Relaxed structures from a DFT study of one Ne atom in organosilicate glass (SiCOH) with two methyl groups to three Si (modelled as Si27C18O45H54)

They can include metastable forms, forms that only their symmetry keeps from distorting, and reference structures, such as a clean host or a free molecule. Many lattices were held, and may come from another functional. Learned potentials proposed many of the starting structures, and made any amorphous part.

A cell of the film with one added Ne (18 C, 54 H, 1 Ne, 45 O and 27 Si atoms), relaxed in r2SCAN+rVV10:
145
Lattice="12.0639 -0.3809 0.3076 -0.384 12.4813 -0.1706 0.303 -0.1637 11.7878" pbc="T T T"
Si 1.302 8.957 -0.076
O 5.474 1.661 0.315
Si 3.966 2.25 0.316
H 10.938 2.511 0.288
H 6.659 10.692 0.344
H 4.931 11.09 0.283
Si 6.734 0.643 0.353
C 11.91 3.006 0.365
H 0.508 2.727 0.63
O 8.888 8.966 0.607
O 11.628 11.829 0.646
Si 7.493 5.078 0.662
C 5.901 11.41 0.677
O 2.934 1.108 0.848
O 2.274 8.066 0.872
O 0.243 9.723 0.904
O 1.217 5.647 1.027
Si 11.784 4.667 1.147
O 8.105 6.491 1.134
O 8.401 3.815 1.175
O 7.822 1.206 1.424
O 3.88 3.438 1.421
O 6.05 4.913 1.368
Si 0.042 11.207 1.52
O 3.737 6.059 1.605
Si 2.257 6.68 1.694
Si 8.564 7.899 1.8
H 5.86 11.336 1.768
Si 4.593 4.755 2.003
O 1.46 11.716 2.122
Si 8.338 2.526 2.157
H 10.896 7.389 2.337
Si 2.596 0.675 2.388
O 11.076 4.618 2.615
O 7.301 8.556 2.618
O 9.842 2.29 2.743
C 9.999 7.642 2.905
O 1.564 1.758 3.041
O 11.001 10.819 2.995
H 4.871 1.301 3.106
H 4.205 12.042 3.149
O 1.851 6.924 3.236
C 4.13 0.551 3.404
O 7.382 2.831 3.441
H 10.215 8.556 3.46
Si 10.557 3.472 3.626
O 4.682 4.614 3.622
H 9.815 6.836 3.621
O 5.733 6.963 4.013
H 8.906 0.044 4.129
Si 6.642 8.305 4.065
H 8.272 10.795 4.21
Si 0.683 1.972 4.396
O 3.016 9 4.415
H 3.91 0.731 4.459
O 11.778 2.877 4.476
O 5.64 9.523 4.472
Si 10.628 11.393 4.476
O 9.402 4.056 4.623
Si 1.882 7.838 4.555
C 8.816 11.67 4.577
Si 5.493 5.519 4.692
Si 7.849 3.559 4.832
O 0.428 8.484 4.767
O 11.831 0.279 4.952
O 6.917 4.863 5.06
O 7.819 8.129 5.147
Si 4.269 9.464 5.359
O 11.125 10.314 5.577
H 3.027 11.542 5.646
H 8.504 11.846 5.611
H 2.446 3.123 5.652
C 1.739 2.314 5.865
O 2.288 6.929 5.852
O 4.63 5.681 6.051
C 3.897 11.094 6.136
H 4.733 11.794 6.057
H 2.306 1.432 6.178
H 6.673 1.904 6.162
Si 11.533 8.859 6.151
H 8.422 1.676 6.334
C 7.631 2.427 6.262
O 10.193 7.957 6.32
O 4.44 8.297 6.509
Si 8.593 8.089 6.572
H 1.114 2.624 6.709
Si 3.688 6.848 6.698
H 7.598 2.999 7.195
H 8.373 5.732 7.178
H 3.658 10.961 7.195
O 8.303 9.523 7.287
H 1.208 10.162 7.279
C 0.379 9.459 7.43
C 8.045 6.681 7.613
H 6.955 6.644 7.715
H 0.8 8.516 7.792
H 5.759 11.258 8.232
H 12.062 6.038 8.294
H 0.232 0.007 8.531
C 3.422 6.479 8.474
H 5.57 9.519 8.515
H 11.805 9.483 8.528
H 9.036 2.396 8.568
H 3.071 5.451 8.607
H 8.487 6.774 8.609
H 10.697 1.79 8.657
Si 7.917 10.216 8.696
O 8.687 11.659 8.723
C 6.097 10.42 8.849
H 2.689 7.151 8.931
H 10.979 4.828 8.985
H 0.645 5.147 9.033
H 4.364 6.582 9.025
C 9.777 1.948 9.231
C 11.862 5.443 9.191
H 1.263 12.11 9.358
C 0.672 0.121 9.529
H 0.842 1.188 9.71
H 3.769 1.845 9.71
H 2.106 10.186 9.768
O 8.45 9.278 9.922
H 5.809 10.629 9.881
Si 9.184 0.383 9.989
H 9.996 2.668 10.028
H 4.549 3.397 10.057
H 8.617 4.946 10.138
H 6.97 5.576 10.233
H 7.26 3.824 10.334
C 3.812 2.674 10.424
H 2.834 3.165 10.439
O 10.281 7.441 10.408
H 3.572 9.45 10.427
C 7.646 4.809 10.623
O 7.717 0.565 10.664
Si 11.57 6.482 10.683
O 0.791 7.8 10.713
C 2.629 9.939 10.697
O 10.867 9.992 10.691
H 0.558 3.324 10.834
Si 9.698 8.882 10.867
Si 11.233 11.559 10.973
O 10.228 -0.073 11.16
H 2.865 10.871 11.222
Ne 5.829 7.904 11.498
O 11.257 5.533 11.976

A cell of the film with one added Ne (18 C, 54 H, 1 Ne, 45 O and 27 Si atoms), relaxed in r2SCAN+rVV10:
145
Lattice="12.0639 -0.3809 0.3076 -0.384 12.4813 -0.1706 0.303 -0.1637 11.7878" pbc="T T T"
Si 1.293 8.868 -0.072
Si 3.967 2.405 0.178
C 11.729 2.928 0.274
C 5.777 11.366 0.271
H 0.308 2.623 0.529
H 6.675 10.824 0.589
O 2.812 1.413 0.747
O 8.879 9.031 0.749
Si 7.418 5.223 0.756
O 11.491 11.836 0.775
O 2.142 7.898 0.911
O 0.322 9.768 0.877
O 8.15 3.804 1.108
Si 11.626 4.562 1.105
O 1.073 5.479 1.058
H 5.056 11.317 1.095
O 8.311 6.495 1.161
O 7.448 1.235 1.262
O 4.394 3.36 1.424
Si 0.14 11.229 1.54
O 3.583 5.862 1.591
O 6.101 5.332 1.69
Si 2.119 6.506 1.715
Si 8.661 7.893 1.904
O 1.599 11.822 1.928
Si 8.045 2.488 2.048
Si 4.657 4.788 2.107
Si 2.538 0.865 2.259
H 11.017 7.418 2.325
O 9.548 2.187 2.618
O 10.874 4.477 2.55
H 4.931 0.549 2.771
O 7.378 8.401 2.789
O 1.372 1.792 2.922
C 10.149 7.66 2.944
O 11.301 10.756 3.17
C 4.045 0.892 3.31
O 1.744 6.744 3.268
O 7.117 2.774 3.358
Ne 6.349 11.814 3.402
Si 10.306 3.326 3.528
H 10.393 8.564 3.502
H 4.254 1.907 3.66
O 4.577 4.641 3.725
H 10.004 6.84 3.653
H 9.138 -0.039 4.134
H 3.912 0.241 4.177
H 8.543 10.702 4.181
O 5.95 6.781 4.321
Si 6.812 8.146 4.276
O 3.251 8.663 4.314
Si 0.617 2.006 4.35
O 11.472 2.676 4.407
O 9.168 3.925 4.536
Si 1.952 7.704 4.538
Si 10.839 11.335 4.619
C 9.027 11.592 4.596
O 5.797 9.336 4.724
Si 7.675 3.293 4.811
O 0.643 8.602 4.756
Si 5.444 5.367 4.892
O 12.054 0.208 5.14
H 2.212 3.608 5.296
O 6.702 4.469 5.335
O 8.062 8.057 5.279
Si 4.316 9.27 5.402
C 1.742 2.679 5.638
H 2.811 11.198 5.585
H 8.632 11.746 5.604
H 4.504 11.715 5.696
H 6.958 1.167 5.782
O 11.229 10.261 5.762
H 2.536 1.969 5.89
O 2.222 6.812 5.88
C 3.793 10.939 5.995
C 7.68 1.942 6.062
H 8.658 1.464 6.156
O 4.535 5.578 6.208
Si 11.731 8.799 6.23
O 10.473 7.773 6.342
H 1.183 2.902 6.554
Si 8.887 7.91 6.667
O 4.329 8.197 6.65
Si 3.572 6.748 6.807
H 7.387 2.332 7.042
H 8.628 5.526 7.131
H 3.722 10.955 7.086
H 1.35 10.096 7.438
H 6.169 10.795 7.363
C 0.552 9.35 7.527
O 8.708 9.301 7.481
C 8.317 6.453 7.623
H 7.227 6.429 7.724
H 1.004 8.409 7.851
H 9.213 2.287 8.303
H 11.817 6.123 8.27
H 5.712 9.477 8.448
C 6.276 10.413 8.385
H 10.874 1.773 8.634
C 3.224 6.378 8.566
H 8.756 6.485 8.624
H 11.937 9.303 8.626
H 0.403 -0.088 8.654
H 2.843 5.358 8.672
Si 8.071 10.169 8.68
O 8.847 11.61 8.672
H 0.461 5.208 8.944
H 10.781 4.89 8.987
H 2.497 7.064 9.009
C 9.885 1.924 9.082
H 4.151 6.444 9.147
H 5.828 11.147 9.059
C 11.671 5.506 9.162
H 1.34 12.006 9.602
C 0.77 0.051 9.677
H 0.966 1.116 9.836
H 3.223 2.54 9.769
H 9.977 2.706 9.843
H 2.263 10.057 9.784
Si 9.27 0.387 9.881
H 4.427 3.801 10.071
O 8.35 9.388 10.092
H 8.26 4.963 10.167
H 6.817 5.95 10.431
H 3.623 9.122 10.417
O 7.769 0.598 10.459
C 3.637 3.204 10.536
H 6.719 4.171 10.493
O 10.163 7.484 10.502
H 0.391 3.263 10.75
C 7.336 5.04 10.748
Si 11.446 6.494 10.698
O 0.688 7.783 10.73
C 2.751 9.72 10.703
O 10.818 10.011 10.759
H 2.847 3.886 10.868
Si 9.626 8.936 10.986
O 10.244 -0.011 11.131
Si 11.214 11.568 11.051
H 5.649 10.661 11.213
H 3.107 10.596 11.255
O 5.568 1.371 11.541
Si 6.884 0.461 11.814
H 11.052 2.291 11.965
O 11.171 5.489 11.951

A cell of the film (18 C, 54 H, 45 O and 27 Si atoms), relaxed in r2SCAN+rVV10:
144
Lattice="12.0639 -0.3809 0.3076 -0.384 12.4813 -0.1706 0.303 -0.1637 11.7878" pbc="T T T"
H 4.933 11.088 0.214
Si 6.736 0.641 0.32
O 5.472 1.653 0.276
Si 3.964 2.245 0.294
H 10.924 2.486 0.266
C 11.898 2.977 0.324
H 6.66 10.688 0.286
H 0.504 2.694 0.577
Si 7.493 5.065 0.649
O 8.88 8.961 0.608
C 5.9 11.402 0.62
O 11.633 11.81 0.637
O 2.934 1.102 0.826
O 2.27 8.028 0.836
O 0.256 9.703 0.885
O 1.238 5.598 0.978
Si 11.794 4.636 1.111
O 8.108 6.479 1.113
O 8.403 3.802 1.155
O 7.811 1.197 1.407
O 3.887 3.424 1.409
O 6.056 4.901 1.368
Si 0.057 11.185 1.506
O 3.741 6.043 1.616
Si 2.251 6.646 1.664
H 5.849 11.315 1.71
Si 8.564 7.881 1.793
Si 4.599 4.737 2.002
Si 8.336 2.514 2.139
O 1.476 11.699 2.098
H 10.896 7.359 2.316
Si 2.598 0.665 2.365
O 11.101 4.59 2.585
O 7.305 8.526 2.625
O 9.84 2.274 2.724
C 10.004 7.618 2.89
O 1.554 1.738 3.016
O 11.024 10.791 2.988
H 4.859 1.324 3.101
H 4.227 12.055 3.11
O 1.805 6.893 3.195
C 4.133 0.553 3.383
O 7.383 2.825 3.424
H 10.229 8.53 3.444
Si 10.563 3.458 3.601
O 4.689 4.583 3.619
H 9.819 6.813 3.606
O 5.749 6.926 4.024
H 8.918 0.017 4.082
Si 6.654 8.27 4.075
H 8.285 10.768 4.162
H 3.905 0.708 4.44
Si 0.682 1.952 4.377
O 3.036 8.937 4.363
O 11.77 2.853 4.464
Si 1.875 7.804 4.515
O 5.651 9.485 4.488
Si 10.633 11.371 4.461
C 8.82 11.646 4.536
O 9.405 4.064 4.583
Si 5.494 5.483 4.699
O 0.441 8.488 4.74
Si 7.864 3.54 4.817
O 11.835 0.257 4.942
O 6.91 4.819 5.086
O 7.834 8.095 5.154
Si 4.257 9.421 5.338
H 2.443 3.118 5.622
O 11.115 10.294 5.572
H 2.954 11.464 5.615
H 8.49 11.823 5.565
C 1.748 2.299 5.837
O 2.269 6.887 5.81
O 4.615 5.649 6.047
H 4.66 11.78 5.974
H 2.33 1.422 6.139
H 6.777 1.806 6.128
Si 11.544 8.842 6.135
C 3.85 11.056 6.091
C 7.705 2.38 6.233
H 8.535 1.672 6.295
O 10.217 7.918 6.307
O 4.403 8.265 6.503
Si 8.621 8.062 6.571
H 1.13 2.596 6.692
Si 3.657 6.812 6.677
H 7.643 2.938 7.172
H 8.369 5.709 7.183
H 3.645 10.939 7.16
O 8.356 9.502 7.283
H 1.208 10.158 7.269
C 0.393 9.439 7.413
C 8.067 6.664 7.622
H 6.978 6.647 7.744
H 0.832 8.499 7.761
H 5.807 11.206 8.064
H 12.036 6.039 8.269
C 3.365 6.436 8.447
H 0.236 -0.019 8.522
H 9.08 2.385 8.539
H 11.815 9.441 8.519
H 5.593 9.504 8.5
H 3.006 5.409 8.568
H 8.526 6.749 8.611
H 10.737 1.776 8.653
Si 7.939 10.209 8.676
O 8.71 11.652 8.712
C 6.117 10.428 8.768
H 2.632 7.109 8.902
H 10.929 4.847 8.95
H 0.594 5.124 8.994
H 4.302 6.527 9.009
C 9.811 1.94 9.214
C 11.826 5.441 9.161
H 1.266 12.07 9.345
C 0.68 0.092 9.517
H 0.864 1.157 9.696
H 3.729 1.857 9.693
H 2.131 10.144 9.732
H 5.798 10.735 9.766
O 8.439 9.279 9.922
Si 9.204 0.38 9.973
H 10.021 2.664 10.009
H 4.542 3.393 10.034
H 8.598 4.918 10.119
H 6.958 5.565 10.225
H 7.232 3.81 10.328
C 3.798 2.682 10.409
H 2.83 3.191 10.443
O 10.263 7.43 10.41
H 3.589 9.428 10.426
O 7.734 0.578 10.638
C 7.63 4.792 10.611
Si 11.557 6.471 10.663
O 0.78 7.789 10.682
C 2.638 9.912 10.673
O 10.861 9.979 10.685
H 0.527 3.292 10.784
Si 9.687 8.875 10.867
Si 11.238 11.543 10.965
O 10.238 -0.078 11.152
H 2.858 10.852 11.192
Si 1.607 8.769 11.684
O 11.265 5.514 11.954
